Relaxed structures from a DFT study of the Al vacancy at the threading screw (c-type) dislocation in AlN (P63mc)

They can include metastable forms and reference structures, such as a clean host or a free molecule. Learned potentials proposed many of the starting structures, and made any amorphous part.

The defect in the dipole's cell (Al335N336, charge -3), relaxed in r2SCAN:
671
Lattice="17.0646 -18.8737 2.4891 20.2065 18.8737 -2.4891 0 0 9.9566" pbc="T T T"
N 26.644 11.688 -1.408
N 15.875 14.285 -1.355
N 17.391 11.65 -1.347
N 20.468 11.68 -1.208
N 23.555 11.691 -1.231
N 18.933 14.382 -1.111
Al 14.235 9.886 -1.045
N 22.012 14.399 -1.043
Al 26.668 9.882 -0.865
Al 15.804 7.22 -0.836
Al 17.356 9.878 -0.776
Al 15.808 12.527 -0.848
N 20.476 17.105 -0.793
Al 18.906 7.187 -0.656
Al 25.121 7.183 -0.748
Al 20.455 9.884 -0.658
Al 23.56 9.886 -0.689
Al 25.113 12.58 -0.667
Al 17.354 4.502 -0.566
Al 22.014 7.184 -0.628
Al 18.901 12.581 -0.63
Al 22.002 12.585 -0.571
Al 20.465 4.491 -0.479
Al 23.588 4.481 -0.537
Al 17.352 15.254 -0.523
Al 20.44 15.28 -0.384
N 34.363 1.874 -0.198
N 4.901 4.508 -0.098
Al 1.772 0.887 0.107
Al 4.877 0.886 0.103
N 31.146 1.925 0.116
N 7.969 4.612 0.099
Al 14.132 -0.922 0.198
Al 26.668 -0.945 0.158
Al 35.914 0.896 0.158
N 9.325 2.072 0.177
Al 7.925 0.931 0.261
Al 32.754 0.965 0.327
N 32.83 4.541 0.264
N 9.592 7.201 0.391
Al 15.781 -3.578 0.494
Al 6.438 3.599 0.489
N 11.154 9.88 0.515
N 11.072 -4.495 0.611
N 11.152 4.497 0.585
Al 29.829 -1.462 0.665
Al 11.057 1.504 0.673
N 29.7 4.534 0.712
N 12.707 7.196 0.746
Al 26.631 -6.313 0.845
Al 28.153 -3.73 0.82
Al 12.674 -3.525 0.829
Al 7.973 6.352 0.803
Al 9.438 3.772 0.884
N 28.181 7.206 0.89
N 14.26 9.885 0.856
N 12.87 1.958 1.038
Al 31.297 3.561 0.978
N 26.631 9.884 1.034
N 15.808 12.584 1.044
N 7.98 -4.482 1.069
N 31.542 -2.046 1.131
N 14.281 4.549 1.089
N 26.621 4.484 1.108
N 15.818 7.203 1.065
N 25.085 7.187 1.149
N 17.364 9.891 1.122
Al 11.135 -6.282 1.191
Al 29.753 -6.302 1.219
N 9.561 -1.738 1.235
N 28.208 1.717 1.233
Al 11.115 6.305 1.158
N 18.904 7.177 1.245
N 20.454 9.888 1.243
N 23.543 9.895 1.212
N 25.09 12.599 1.236
Al 9.573 -8.988 1.334
N 17.349 4.469 1.334
Al 29.771 6.292 1.308
N 21.998 7.181 1.274
Al 12.673 9.001 1.297
N 18.91 12.595 1.269
N 21.998 12.6 1.33
N 4.902 -4.474 1.357
N 20.447 4.47 1.423
N 23.547 4.473 1.366
Al 14.222 11.694 1.442
N 17.347 15.275 1.356
Al 9.565 -3.62 1.527
N 6.426 -1.772 1.541
N 25.082 1.772 1.529
Al 28.218 8.984 1.479
N 20.442 15.302 1.516
Al 8.014 -6.3 1.564
Al 31.347 -3.736 1.599
N 15.774 1.747 1.572
Al 28.211 3.582 1.552
Al 12.703 3.682 1.554
Al 14.236 6.345 1.564
Al 26.666 6.284 1.636
Al 15.787 9.009 1.606
N 3.353 -1.768 1.682
N 34.495 -1.797 1.666
N 18.887 1.766 1.657
N 21.996 1.767 1.655
Al 25.105 8.979 1.721
Al 17.332 11.698 1.735
Al 26.647 11.654 1.676
Al 15.743 14.406 1.715
Al 17.337 6.297 1.803
Al 18.892 8.991 1.792
Al 22 8.986 1.832
Al 23.547 11.684 1.847
Al 6.461 -3.608 1.928
Al 15.777 3.607 1.906
Al 25.122 3.594 1.94
Al 20.449 6.29 1.903
Al 23.559 6.286 1.852
Al 20.438 11.689 1.871
N 26.59 -0.965 2.031
N 17.312 -0.931 1.984
N 20.434 -0.926 1.961
N 23.54 -0.935 1.97
N 1.781 0.929 2.011
N 4.889 0.934 2.01
Al 18.857 14.39 1.989
Al 21.981 14.385 2.036
Al 3.346 -3.598 2.086
N 14.105 -0.975 2.119
N 7.936 0.946 2.127
N 35.922 0.938 2.058
Al 18.892 3.599 2.063
Al 22.008 3.594 2.071
N 18.881 -3.611 2.25
Al 32.825 -0.964 2.151
Al 7.868 -0.88 2.242
Al 10.659 -0.709 2.216
Al 29.401 0.75 2.197
Al 14.144 0.947 2.182
Al 26.58 0.867 2.175
N 32.718 1.004 2.239
N 21.996 -3.615 2.251
Al 17.327 0.91 2.326
Al 20.449 0.908 2.349
Al 23.557 0.904 2.32
Al 20.404 17.076 2.3
N 18.853 -14.374 2.352
N 20.434 -6.295 2.429
N 15.761 -3.616 2.39
N 25.11 -3.628 2.375
N 29.63 -0.986 2.437
Al 1.786 -0.91 2.393
Al 4.879 -0.909 2.351
Al 35.963 -0.915 2.395
N 10.965 1.007 2.438
N 6.462 3.624 2.396
N 15.732 -14.362 2.459
N 17.308 -11.685 2.533
N 20.418 -11.679 2.493
N 18.873 -8.988 2.524
N 21.979 -8.978 2.546
N 17.324 -6.297 2.494
N 23.549 -6.304 2.509
N 23.516 -11.646 2.603
N 15.769 -8.995 2.646
N 14.201 -11.662 2.721
N 25.099 -8.996 2.715
N 14.214 -6.333 2.701
N 26.653 -6.33 2.743
N 12.644 -3.677 2.735
N 28.206 -3.724 2.671
Al 15.753 -1.766 2.726
Al 18.886 -1.78 2.652
Al 22.001 -1.781 2.652
Al 25.093 -1.783 2.744
Al 3.325 1.78 2.692
N 9.544 3.699 2.745
N 8.019 6.327 2.704
Al 6.415 1.788 2.786
Al 17.292 -15.3 2.902
Al 20.401 -15.296 2.871
N 12.645 -8.982 2.904
Al 20.446 -4.475 2.898
Al 34.337 1.733 2.865
N 31.278 3.675 2.874
Al 18.864 -12.602 3.048
N 11.075 -11.661 3.021
Al 17.341 -4.477 2.965
Al 23.556 -4.478 2.966
Al 28.123 -1.859 2.97
Al 4.89 4.486 2.978
Al 14.194 -15.296 3.1
Al 21.962 -12.585 3.085
Al 20.427 -9.887 3.109
Al 18.89 -7.183 3.069
Al 21.988 -7.172 3.084
N 11.088 -6.295 3.093
N 29.78 -6.304 3.117
Al 9.481 1.855 3.056
N 11.156 6.276 3.059
Al 15.764 -12.603 3.162
Al 17.332 -9.902 3.157
Al 23.517 -9.864 3.214
N 9.534 -8.98 3.233
Al 15.797 -7.203 3.203
Al 25.086 -7.187 3.25
Al 14.25 -4.534 3.182
Al 26.644 -4.504 3.223
Al 7.965 4.527 3.23
N 29.732 6.307 3.205
N 12.711 8.968 3.197
Al 14.23 -9.889 3.346
Al 12.729 -1.953 3.316
Al 32.879 4.521 3.306
N 14.267 11.671 3.337
Al 12.666 -12.578 3.415
N 9.425 -3.72 3.396
N 28.071 3.71 3.43
N 28.191 8.996 3.379
Al 26.635 -9.873 3.456
Al 12.683 -7.198 3.491
Al 28.193 -7.184 3.545
N 7.957 -6.325 3.465
N 31.288 -3.571 3.475
Al 31.404 1.914 3.455
N 12.67 3.527 3.452
N 14.25 6.27 3.459
N 26.61 6.326 3.539
Al 9.563 7.199 3.463
N 15.81 8.973 3.503
Al 11.121 -9.892 3.644
N 25.082 8.995 3.622
Al 11.13 9.899 3.598
N 17.356 11.687 3.63
N 26.634 11.675 3.577
N 15.794 14.422 3.59
Al 11.103 -4.51 3.678
Al 29.701 -4.498 3.707
Al 11.071 4.501 3.682
N 17.35 6.266 3.701
N 18.904 8.976 3.691
N 21.997 8.982 3.733
N 23.547 11.699 3.748
N 6.426 -3.574 3.839
N 10.963 -1.37 3.806
N 15.789 3.562 3.798
N 25.071 3.577 3.849
Al 29.743 4.487 3.763
N 20.445 6.273 3.803
N 23.535 6.278 3.755
Al 12.664 7.197 3.836
N 20.454 11.687 3.772
Al 9.566 -7.205 3.851
N 29.616 1.339 3.852
Al 14.23 9.899 3.934
N 18.899 14.386 3.887
N 22.003 14.407 3.936
N 3.335 -3.571 3.986
N 26.541 0.856 4.034
N 18.888 3.572 3.961
N 21.983 3.573 3.971
Al 28.216 7.196 3.96
N 7.897 -0.866 4.087
N 32.752 -0.918 4.111
N 14.134 0.868 4.098
Al 14.203 4.493 4.143
Al 15.779 7.197 4.141
Al 26.66 9.876 4.117
Al 15.775 12.628 4.099
Al 7.962 -4.592 4.185
Al 9.282 -2.051 4.219
Al 31.042 -1.734 4.206
N 17.315 0.877 4.22
N 20.43 0.88 4.248
N 23.517 0.876 4.22
Al 27.958 2.011 4.223
Al 26.623 4.568 4.227
Al 25.096 7.209 4.232
Al 17.334 9.899 4.193
N 20.47 17.119 4.194
N 1.784 -0.878 4.29
N 4.873 -0.875 4.25
N 35.956 -0.863 4.261
Al 12.479 1.775 4.258
Al 18.887 7.192 4.319
Al 20.443 9.89 4.32
Al 23.55 9.896 4.29
Al 25.109 12.584 4.312
Al 4.888 -4.5 4.436
Al 17.321 4.495 4.409
Al 23.55 4.496 4.445
Al 21.998 7.192 4.352
Al 18.882 12.592 4.351
Al 21.993 12.593 4.407
Al 17.307 15.354 4.446
Al 20.442 4.496 4.499
N 15.815 -1.823 4.621
N 18.9 -1.81 4.552
N 22.003 -1.811 4.553
N 25.108 -1.811 4.643
N 3.356 1.809 4.593
Al 15.719 1.804 4.593
Al 20.422 15.292 4.585
Al 6.418 -1.806 4.678
Al 34.319 -1.807 4.681
N 6.499 1.81 4.688
Al 18.875 1.806 4.726
Al 21.993 1.805 4.737
Al 25.088 1.794 4.656
N 17.298 -15.262 4.804
N 20.415 -15.26 4.773
N 20.452 -4.498 4.8
N 28.165 -1.933 4.775
Al 3.325 -1.804 4.768
N 34.356 1.756 4.776
N 18.87 -12.58 4.95
N 17.341 -4.506 4.865
N 23.574 -4.502 4.868
N 9.678 1.858 4.913
N 4.923 4.499 4.881
N 14.18 -15.268 5.003
N 21.981 -12.569 4.987
N 20.437 -9.883 5.011
N 18.89 -7.195 4.971
N 22.003 -7.186 4.986
Al 20.458 -0.884 5.04
N 15.754 -12.58 5.064
N 17.329 -9.898 5.058
N 23.545 -9.874 5.114
N 15.793 -7.225 5.102
N 25.118 -7.204 5.148
N 14.274 -4.611 5.079
N 26.695 -4.531 5.116
N 12.92 -2.072 5.148
Al 17.361 -0.882 5.056
Al 23.566 -0.882 5.062
Al 26.739 -0.926 5.131
Al 1.779 0.881 5.088
Al 4.908 0.882 5.093
Al 35.935 0.852 5.15
N 8.045 4.516 5.121
Al 17.267 -17.103 5.208
N 14.211 -9.876 5.246
Al 14.317 -0.928 5.225
Al 8.108 0.927 5.191
N 32.88 4.591 5.197
N 12.646 -12.537 5.307
Al 18.906 -3.577 5.329
Al 22.016 -3.576 5.329
N 31.522 1.989 5.287
Al 18.85 -14.403 5.43
N 26.669 -9.892 5.356
N 12.653 -7.2 5.394
N 28.24 -7.214 5.443
N 9.607 7.195 5.361
Al 15.747 -14.412 5.546
N 11.091 -9.882 5.544
Al 20.448 -6.274 5.508
Al 15.804 -3.595 5.457
Al 25.134 -3.57 5.455
Al 32.879 0.715 5.475
Al 6.462 3.582 5.483
N 11.161 9.886 5.497
Al 17.321 -11.706 5.612
Al 20.417 -11.689 5.571
Al 18.884 -8.988 5.602
Al 21.982 -8.971 5.627
Al 17.35 -6.286 5.569
Al 23.557 -6.27 5.591
N 11.093 -4.496 5.577
N 29.791 -4.521 5.587
N 11.172 4.499 5.576
Al 23.509 -11.665 5.69
Al 15.797 -9.006 5.727
Al 11.191 -1.498 5.654
N 29.72 4.507 5.66
N 12.704 7.187 5.733
Al 14.228 -11.683 5.795
Al 25.089 -8.976 5.795
N 9.54 -7.194 5.752
Al 14.274 -6.348 5.794
Al 26.662 -6.275 5.82
Al 28.239 -3.481 5.789
Al 29.782 1.347 5.776
Al 9.569 3.533 5.805
Al 8.014 6.3 5.776
N 14.265 9.877 5.832
Al 12.807 -3.768 5.864
N 28.186 7.213 5.86
Al 12.679 -8.997 5.982
N 9.379 -1.955 6.03
N 27.991 1.937 6.042
Al 31.41 3.697 5.97
N 14.269 4.484 6.026
N 15.812 7.183 6.037
N 26.644 9.904 6.016
N 15.852 12.551 6.003
Al 11.12 -11.687 6.108
N 7.966 -4.546 6.089
N 30.89 -1.673 6.062
N 26.616 4.545 6.131
Al 11.113 6.289 6.148
N 25.082 7.209 6.133
N 17.371 9.873 6.093
Al 11.132 -6.3 6.157
Al 29.748 -6.257 6.209
N 12.687 1.743 6.193
N 18.906 7.173 6.22
N 20.457 9.888 6.221
N 23.546 9.903 6.191
N 25.104 12.608 6.211
Al 9.573 -8.993 6.31
N 4.897 -4.466 6.336
N 17.349 4.473 6.312
N 23.546 4.473 6.345
Al 29.776 6.287 6.266
N 21.999 7.182 6.253
Al 12.679 8.995 6.274
N 18.918 12.596 6.253
N 22.008 12.603 6.307
N 20.451 4.469 6.401
Al 14.249 11.683 6.407
N 17.387 15.339 6.377
Al 9.542 -3.675 6.548
Al 31.281 -3.444 6.484
N 34.509 -1.786 6.5
N 15.821 1.774 6.498
Al 12.681 3.625 6.485
Al 14.232 6.304 6.518
Al 28.227 8.992 6.456
N 20.474 15.307 6.487
Al 8.008 -6.339 6.566
N 6.474 -1.743 6.574
N 25.111 1.749 6.554
N 18.903 1.768 6.629
N 22.008 1.765 6.639
Al 28.206 3.648 6.595
Al 26.663 6.326 6.637
Al 15.79 8.993 6.577
N 3.364 -1.76 6.668
Al 25.11 8.998 6.703
Al 17.357 11.666 6.709
Al 26.672 11.685 6.653
Al 15.857 14.312 6.696
Al 17.339 6.296 6.78
Al 23.563 6.289 6.832
Al 18.899 8.982 6.768
Al 22.005 8.988 6.81
Al 20.45 11.688 6.848
Al 23.559 11.691 6.825
Al 6.465 -3.602 6.908
N 20.463 -0.927 6.942
Al 15.783 3.611 6.884
Al 25.129 3.592 6.916
Al 20.453 6.288 6.881
Al 18.897 14.396 6.948
N 26.801 -0.953 7.047
N 17.358 -0.931 6.962
N 23.587 -0.934 6.959
N 1.789 0.934 6.988
N 4.926 0.936 6.989
Al 18.899 3.6 7.038
Al 22.005 14.385 7.01
N 17.289 -17.068 7.11
Al 3.344 -3.592 7.067
N 14.315 -0.94 7.089
N 35.911 0.937 7.051
N 8.137 0.979 7.112
Al 22.014 3.594 7.053
N 18.898 -3.612 7.23
N 22.016 -3.615 7.229
Al 8.101 -0.942 7.178
Al 11.568 0.733 7.173
Al 14.368 0.887 7.197
Al 26.759 0.923 7.165
N 18.859 -14.381 7.332
Al 4.914 -0.906 7.332
Al 35.887 -0.929 7.345
Al 17.366 0.911 7.301
Al 20.466 0.908 7.329
Al 23.587 0.903 7.308
Al 20.472 17.079 7.262
N 15.732 -14.388 7.444
N 20.444 -6.298 7.409
N 15.785 -3.62 7.363
N 25.149 -3.614 7.353
N 11.294 -0.985 7.403
Al 1.788 -0.904 7.369
Al 31.055 -0.404 7.411
N 32.659 0.907 7.353
N 6.481 3.62 7.379
N 17.311 -11.692 7.513
N 20.427 -11.685 7.473
N 18.878 -8.993 7.504
N 21.991 -8.985 7.527
N 17.334 -6.301 7.47
N 23.564 -6.296 7.491
N 23.541 -11.673 7.588
N 15.775 -8.991 7.626
Al 18.916 -1.781 7.635
Al 22.035 -1.781 7.63
N 29.848 1.083 7.626
N 14.214 -11.65 7.693
N 25.111 -8.991 7.694
N 14.23 -6.321 7.694
N 26.688 -6.306 7.713
N 12.702 -3.691 7.724
N 28.313 -3.609 7.706
Al 15.828 -1.784 7.747
Al 25.203 -1.76 7.682
Al 3.34 1.78 7.666
Al 6.483 1.77 7.721
N 9.599 3.68 7.711
N 8.031 6.336 7.668
Al 20.412 -15.299 7.849
N 31.309 3.791 7.84
Al 17.297 -15.313 7.886
N 12.649 -8.976 7.882
Al 17.356 -4.484 7.94
Al 20.462 -4.476 7.876
Al 23.584 -4.465 7.943
Al 34.282 1.677 7.869
Al 18.869 -12.606 8.028
N 11.088 -11.659 8.008
Al 18.897 -7.187 8.048
Al 12.763 -1.844 8.025
Al 4.899 4.478 7.958
N 11.159 6.295 8.05
Al 14.182 -15.348 8.06
Al 15.763 -12.615 8.139
Al 21.974 -12.593 8.067
Al 17.335 -9.905 8.137
Al 20.434 -9.89 8.088
Al 22.001 -7.173 8.061
N 11.093 -6.271 8.059
N 29.806 -6.294 8.11
Al 23.534 -9.876 8.19
N 9.54 -8.964 8.211
Al 15.807 -7.201 8.189
Al 25.11 -7.173 8.218
Al 14.279 -4.519 8.209
Al 26.709 -4.466 8.154
Al 28.498 -1.82 8.18
Al 31.316 1.985 8.225
Al 7.992 4.539 8.158
N 29.73 6.316 8.168
N 12.713 8.976 8.174
Al 14.238 -9.881 8.325
Al 9.506 1.958 8.299
Al 32.91 4.529 8.323
N 14.281 11.65 8.307
Al 12.696 -12.556 8.398
Al 26.643 -9.877 8.432
N 31.508 -3.649 8.375
N 9.576 -3.52 8.448
N 12.821 3.723 8.355
N 14.291 6.324 8.419
Al 9.564 7.202 8.445
N 28.193 8.994 8.356
Al 12.687 -7.19 8.464
Al 28.213 -7.171 8.524
N 7.998 -6.268 8.461
N 28.229 3.544 8.491
N 26.648 6.279 8.532
N 15.826 8.982 8.479
Al 11.125 -9.885 8.624
Al 29.853 -4.472 8.647
Al 11.14 4.512 8.641
N 25.096 8.982 8.602
Al 11.127 9.892 8.573
Al 11.176 -4.492 8.674
N 17.366 6.271 8.683
N 23.552 6.267 8.731
N 18.92 8.964 8.67
N 22.008 8.975 8.711
Al 9.585 -7.188 8.842
N 6.459 -3.56 8.799
N 30.181 -1.232 8.808
N 11.277 1.381 8.776
N 15.821 3.575 8.794
N 25.11 3.559 8.808
Al 29.798 4.526 8.775
N 20.46 6.267 8.782
Al 12.68 7.208 8.802
N 18.913 3.57 8.938
Al 28.227 7.195 8.948
N 3.36 -3.569 8.966
N 14.345 0.871 9.045
N 22.011 3.568 8.952
Al 8.043 -4.487 9.143
N 8.112 -0.863 9.095
N 26.781 0.863 9.076
Al 14.282 4.595 9.141
N 4.936 -0.872 9.225
N 17.374 0.878 9.201
N 20.467 0.879 9.228
N 23.589 0.874 9.201
Al 28.541 1.696 9.164
Al 12.958 2.055 9.182
Al 26.705 4.47 9.18
Al 31.801 -1.986 9.281
Al 9.757 -1.773 9.264
N 1.832 -0.87 9.266
N 36.041 -0.843 9.257
Al 4.922 -4.49 9.41
N 18.881 -1.808 9.536
N 22.003 -1.811 9.529
N 33.049 -0.68 9.485
Al 6.525 -1.8 9.593
N 15.742 -1.807 9.648
N 25.112 -1.828 9.577
N 3.337 1.815 9.566
N 6.427 1.827 9.618
Al 15.824 1.81 9.632
Al 25.213 1.785 9.584
N 20.422 -15.26 9.749
Al 3.373 -1.802 9.736
Al 34.479 -1.724 9.719
Al 18.918 1.806 9.712
Al 22.042 1.798 9.71
N 17.299 -15.266 9.784
N 17.318 -4.496 9.843
N 20.442 -4.496 9.777
N 23.564 -4.503 9.845
N 18.87 -12.58 9.928
N 18.881 -7.191 9.95
N 12.563 -1.855 9.881
N 14.162 -15.293 9.956
N 15.751 -12.586 10.039
N 21.984 -12.575 9.967
N 17.321 -9.892 10.037
N 20.433 -9.884 9.989
N 21.995 -7.187 9.962
N 26.649 -4.588 10.049
N 28.117 -2.028 10.027
Al 17.33 -0.88 10.045
Al 20.455 -0.886 10.017
Al 23.574 -0.89 10.022
N 23.541 -9.877 10.088
N 15.771 -7.194 10.087
N 25.105 -7.217 10.118
N 14.197 -4.512 10.1
Al 17.26 -17.109 10.189
N 14.211 -9.867 10.224
N 12.665 -12.53 10.297
N 26.666 -9.892 10.333
Al 18.893 -3.576 10.306
Al 22.008 -3.576 10.306
Al 18.851 -14.405 10.407
N 12.641 -7.189 10.363
N 28.231 -7.216 10.425
Al 25.12 -3.583 10.426
Al 15.732 -14.429 10.508
Al 20.418 -11.691 10.548
N 11.092 -9.874 10.521
Al 20.441 -6.273 10.485
N 29.833 -4.548 10.537
Al 17.317 -11.706 10.587
Al 18.88 -8.986 10.58
Al 21.978 -8.972 10.601
Al 17.339 -6.277 10.551
Al 23.548 -6.275 10.563
Al 23.513 -11.668 10.659
Al 15.789 -8.987 10.705
N 9.544 -7.185 10.739
Al 14.238 -11.674 10.779
Al 25.081 -8.985 10.77
Al 14.235 -6.293 10.765
Al 12.679 -8.984 10.959
Al 11.124 -11.68 11.077
N 17.287 -17.053 12.09
